Relaxed structures: P21/m HfS3(001) on I-42d CuBS2(101)

3 cells of HfS3(001) on 2 of CuBS2(101), with [100] along [010]; the film is strained by −2.4% and −4.4% in the plane and +2.5% along its normal. The learned potential PET-MAD placed the film on the substrate, for up to three pairs of terminations. DFT then relaxed up to 6 Å on each side of the interface, with the rest of the substrate held and the rest of the film rigid, and the same atoms of each slab alone.

The interface (20 B, 20 Cu, 18 Hf and 94 S atoms), relaxed in r2SCAN+rVV10:
152
Lattice="4.9743 0 0 0 10.2938 0 0 0 60.48" pbc="T T F"
S 1.211 3.147 6.509
S 3.699 8.294 6.509
S 3.466 1.064 7.139
S 0.979 6.211 7.139
B 0.268 4.503 7.326
B 2.755 9.65 7.326
B 2.464 2.561 7.814
B 4.951 7.708 7.814
S 3.653 4.152 8.156
S 1.166 9.299 8.156
Cu 4.912 0.728 8.884
Cu 2.424 5.875 8.884
S 1.515 2.241 9.472
S 4.003 7.388 9.472
Cu 0.007 3.855 9.966
Cu 2.494 9.002 9.966
S 3.728 0.425 10.779
S 1.241 5.572 10.779
B 2.484 1.873 11.098
B 4.971 7.02 11.098
S 3.468 3.468 11.633
S 0.981 8.615 11.633
B 2.487 5.055 12.178
B 0 10.202 12.178
S 1.244 1.368 12.492
S 3.731 6.515 12.492
Cu 0 3.083 13.267
Cu 2.487 8.229 13.267
S 1.507 4.67 13.811
S 3.994 9.817 13.811
Cu 2.487 1.11 14.355
Cu 0 6.257 14.355
S 3.731 2.824 15.13
S 1.244 7.971 15.13
B 2.487 4.284 15.444
B 0 9.431 15.444
S 0.981 0.725 15.988
S 3.468 5.872 15.988
B 0 2.312 16.533
B 2.487 7.459 16.533
S 1.244 3.772 16.847
S 3.731 8.919 16.847
Cu 2.487 0.339 17.622
Cu 0 5.486 17.622
S 3.994 1.927 18.166
S 1.507 7.073 18.166
Cu 2.487 3.514 18.71
Cu 0 8.661 18.71
S 1.244 0.081 19.485
S 3.731 5.228 19.485
B 0 1.541 19.799
B 2.487 6.688 19.799
S 0.981 3.128 20.343
S 3.468 8.275 20.343
B 0 4.716 20.888
B 2.487 9.863 20.888
S 3.731 1.029 21.202
S 1.244 6.176 21.202
Cu 2.487 2.743 21.977
Cu 0 7.89 21.977
S 3.991 4.331 22.541
S 1.501 9.477 22.515
Cu 4.953 0.75 23.075
Cu 2.446 5.886 23.096
S 1.226 2.479 23.805
S 3.72 7.618 23.79
B 2.497 9.067 24.135
B 0.006 3.923 24.183
S 3.447 0.363 24.694
S 0.966 5.508 24.751
B 2.407 1.959 25.226
B 4.899 7.122 25.234
S 1.231 8.561 25.529
S 3.708 3.392 25.591
Cu 0.175 0.158 26.047
Cu 2.698 5.329 26.105
S 1.717 1.527 26.919
S 4.175 6.784 26.924
Cu 4.748 2.42 27.305
Cu 2.473 8.109 27.3
S 2.493 8.825 29.443
S 4.223 2.059 29.45
S 2.442 5.392 29.589
S 4.52 5.425 29.798
S 4.572 8.876 29.794
S 2.174 2.002 29.911
Hf 3.395 0.289 31.257
Hf 3.383 3.724 31.305
Hf 3.408 7.145 31.263
S 0.908 0.283 32.192
S 0.899 3.721 32.216
S 0.919 7.151 32.196
S 3.411 1.983 33.186
S 3.391 5.447 33.19
S 3.389 8.869 33.166
Hf 0.91 2.001 34.107
Hf 0.91 5.433 34.107
Hf 0.91 8.864 34.107
S 1.945 0.274 35.71
S 4.842 0.304 35.707
S 1.945 3.706 35.71
S 4.842 3.735 35.707
S 1.945 7.137 35.71
S 4.842 7.166 35.707
S 1.199 2.006 38.839
S 3.275 1.989 38.828
S 1.199 5.438 38.839
S 3.275 5.42 38.828
S 1.199 8.869 38.839
S 3.275 8.851 38.828
Hf 2.242 0.283 40.436
Hf 2.242 3.714 40.436
Hf 2.242 7.146 40.436
S 4.731 0.286 41.353
S 4.731 3.717 41.353
S 4.731 7.148 41.353
S 2.246 1.999 42.334
S 2.246 5.43 42.334
S 2.246 8.861 42.334
Hf 4.734 2.001 43.252
Hf 4.734 5.433 43.252
Hf 4.734 8.864 43.252
S 0.794 0.274 44.855
S 3.691 0.304 44.852
S 0.794 3.706 44.855
S 3.691 3.735 44.852
S 0.794 7.137 44.855
S 3.691 7.166 44.852
S 0.049 2.006 47.984
S 2.124 1.989 47.973
S 0.049 5.438 47.984
S 2.124 5.42 47.973
S 0.049 8.869 47.984
S 2.124 8.851 47.973
Hf 1.092 0.283 49.581
Hf 1.092 3.714 49.581
Hf 1.092 7.146 49.581
S 3.58 0.282 50.489
S 3.58 3.714 50.489
S 3.58 7.145 50.489
S 1.093 1.998 51.47
S 1.093 5.429 51.47
S 1.093 8.86 51.47
Hf 3.581 1.999 52.383
Hf 3.581 5.43 52.383
Hf 3.581 8.862 52.383
S 2.535 0.291 53.977
S 4.612 0.275 53.987
S 2.535 3.723 53.977
S 4.612 3.706 53.987
S 4.612 7.137 53.987
S 2.535 7.154 53.977

The strained slab of P21/m HfS3(001) alone (18 Hf and 54 S atoms), relaxed in r2SCAN+rVV10:
72
Lattice="4.9743 0 0 0 10.2938 0 0 0 38.4" pbc="T T F"
S 2.361 2.01 7.045
S 4.445 2.004 7.039
S 2.361 5.441 7.045
S 4.446 5.436 7.04
S 2.361 8.873 7.045
S 4.446 8.867 7.04
Hf 3.406 0.291 8.64
Hf 3.406 3.723 8.64
Hf 3.406 7.154 8.64
S 0.919 0.291 9.563
S 0.919 3.723 9.563
S 0.919 7.154 9.563
S 3.406 2.007 10.544
S 3.405 5.438 10.544
S 3.406 8.87 10.544
Hf 0.919 2.006 11.465
Hf 0.919 5.437 11.465
Hf 0.919 8.869 11.465
S 1.953 0.279 13.068
S 4.85 0.309 13.064
S 1.953 3.711 13.068
S 4.85 3.74 13.064
S 1.953 7.142 13.068
S 4.85 7.171 13.064
S 1.208 2.011 16.197
S 3.283 1.994 16.186
S 1.208 5.443 16.197
S 3.283 5.425 16.186
S 1.208 8.874 16.197
S 3.283 8.856 16.186
Hf 2.251 0.288 17.794
Hf 2.251 3.719 17.794
Hf 2.251 7.15 17.794
S 4.739 0.291 18.71
S 4.739 3.722 18.71
S 4.739 7.153 18.71
S 2.254 2.003 19.691
S 2.254 5.435 19.691
S 2.254 8.866 19.691
Hf 4.742 2.006 20.61
Hf 4.742 5.437 20.61
Hf 4.742 8.869 20.61
S 0.803 0.279 22.213
S 3.7 0.309 22.209
S 0.803 3.711 22.213
S 3.7 3.74 22.209
S 0.803 7.142 22.213
S 3.7 7.171 22.209
S 0.057 2.011 25.341
S 2.133 1.994 25.33
S 0.057 5.443 25.341
S 2.133 5.425 25.33
S 0.057 8.874 25.341
S 2.133 8.856 25.33
Hf 1.1 0.288 26.939
Hf 1.1 3.719 26.939
Hf 1.1 7.15 26.939
S 3.589 0.287 27.846
S 3.589 3.718 27.846
S 3.589 7.15 27.846
S 1.102 2.002 28.828
S 1.102 5.434 28.828
S 1.102 8.865 28.828
Hf 3.589 2.004 29.74
Hf 3.589 5.435 29.74
Hf 3.589 8.866 29.74
S 2.543 0.296 31.335
S 4.621 0.279 31.345
S 2.543 3.727 31.335
S 4.621 3.711 31.345
S 4.621 7.142 31.345
S 2.543 7.159 31.335

The interface (20 B, 20 Cu, 18 Hf and 94 S atoms), relaxed in r2SCAN+rVV10:
152
Lattice="4.9743 0 0 0 10.2938 0 0 0 61.44" pbc="T T F"
S 4.327 5.088 6.771
S 1.839 10.235 6.771
Cu 2.574 3.954 6.922
Cu 0.087 9.101 6.922
Cu 0.241 1.209 7.743
Cu 2.728 6.356 7.743
S 1.191 3.138 8.292
S 3.678 8.284 8.292
B 4.929 4.648 8.537
B 2.442 9.795 8.537
S 3.47 1.075 9.109
S 0.982 6.222 9.109
B 2.497 2.661 9.67
B 0.01 7.808 9.67
S 3.721 4.126 9.98
S 1.234 9.273 9.98
Cu 4.962 0.695 10.752
Cu 2.475 5.842 10.752
S 1.515 2.265 11.296
S 4.002 7.412 11.296
Cu 0 3.853 11.839
Cu 2.487 9 11.839
S 3.731 0.42 12.614
S 1.244 5.567 12.614
B 2.487 1.881 12.928
B 0 7.027 12.928
S 3.468 3.468 13.472
S 0.981 8.615 13.472
B 2.487 5.055 14.017
B 0 10.202 14.017
S 1.244 1.368 14.331
S 3.731 6.515 14.331
Cu 0 3.083 15.105
Cu 2.487 8.229 15.105
S 1.507 4.67 15.65
S 3.994 9.817 15.65
Cu 2.487 1.11 16.194
Cu 0 6.257 16.194
S 3.731 2.824 16.969
S 1.244 7.971 16.969
B 2.487 4.284 17.283
B 0 9.431 17.283
S 0.981 0.725 17.827
S 3.468 5.872 17.827
B 0 2.312 18.372
B 2.487 7.459 18.372
S 1.244 3.772 18.686
S 3.731 8.919 18.686
Cu 2.487 0.339 19.46
Cu 0 5.486 19.46
S 3.994 1.927 20.005
S 1.507 7.073 20.005
Cu 2.487 3.514 20.549
Cu 0 8.661 20.549
S 1.244 0.081 21.324
S 3.731 5.228 21.324
B 0 1.541 21.638
B 2.487 6.688 21.638
S 0.981 3.128 22.182
S 3.468 8.275 22.182
B 4.964 4.723 22.723
B 2.475 9.867 22.726
S 3.723 1.024 23.048
S 1.237 6.172 23.048
Cu 2.471 2.734 23.863
Cu 4.954 7.879 23.867
S 3.988 4.354 24.339
S 1.499 9.494 24.347
Cu 4.898 0.717 24.949
Cu 2.413 5.87 24.95
S 1.148 2.441 25.644
S 3.639 7.589 25.657
B 4.945 4.027 25.992
B 2.454 9.173 26.006
B 2.736 2.089 26.467
B 0.25 7.231 26.486
S 3.449 0.382 26.676
S 0.967 5.524 26.68
S 3.68 3.444 27.274
S 1.197 8.581 27.301
S 1.473 3.369 30.261
S 4.552 6.796 30.284
S 4.511 10.243 30.345
S 1.657 6.795 30.434
S 1.619 10.236 30.394
S 4.377 3.369 30.52
Hf 0.55 1.654 31.98
Hf 0.55 5.087 31.975
Hf 0.557 8.517 31.961
S 3.036 1.652 32.901
S 3.037 5.088 32.899
S 3.043 8.517 32.893
S 0.558 3.372 33.883
S 0.547 6.806 33.875
S 0.551 10.227 33.877
Hf 3.039 3.369 34.802
Hf 3.039 6.801 34.802
Hf 3.039 10.232 34.802
S 4.074 1.642 36.405
S 1.996 1.672 36.402
S 1.996 5.103 36.402
S 4.074 5.074 36.405
S 1.996 8.534 36.402
S 4.074 8.505 36.405
S 0.429 3.357 39.523
S 3.328 3.374 39.534
S 0.429 6.788 39.523
S 3.328 6.806 39.534
S 0.429 10.22 39.523
S 3.328 10.237 39.534
Hf 4.371 1.651 41.131
Hf 4.371 5.082 41.131
Hf 4.371 8.513 41.131
S 1.885 1.654 42.048
S 1.885 5.085 42.048
S 1.885 8.517 42.048
S 4.375 3.367 43.029
S 4.375 6.798 43.029
S 4.375 10.229 43.029
Hf 1.889 3.369 43.947
Hf 1.889 6.801 43.947
Hf 1.889 10.232 43.947
S 2.923 1.642 45.55
S 0.846 1.672 45.547
S 0.846 5.103 45.547
S 2.923 5.074 45.55
S 0.846 8.534 45.547
S 2.923 8.505 45.55
S 2.178 3.374 48.679
S 4.253 3.357 48.668
S 2.178 6.806 48.679
S 4.253 6.788 48.668
S 2.178 10.237 48.679
S 4.253 10.22 48.668
Hf 3.221 1.651 50.276
Hf 3.221 5.082 50.276
Hf 3.221 8.513 50.276
S 0.735 1.65 51.184
S 0.735 5.082 51.184
S 0.735 8.513 51.184
S 3.222 3.366 52.165
S 3.222 6.797 52.165
S 3.222 10.228 52.165
Hf 0.735 3.367 53.078
Hf 0.735 6.798 53.078
Hf 0.735 10.23 53.078
S 1.767 1.642 54.682
S 4.664 1.659 54.672
S 1.767 5.074 54.682
S 4.664 5.091 54.672
S 1.767 8.505 54.682
S 4.664 8.522 54.672
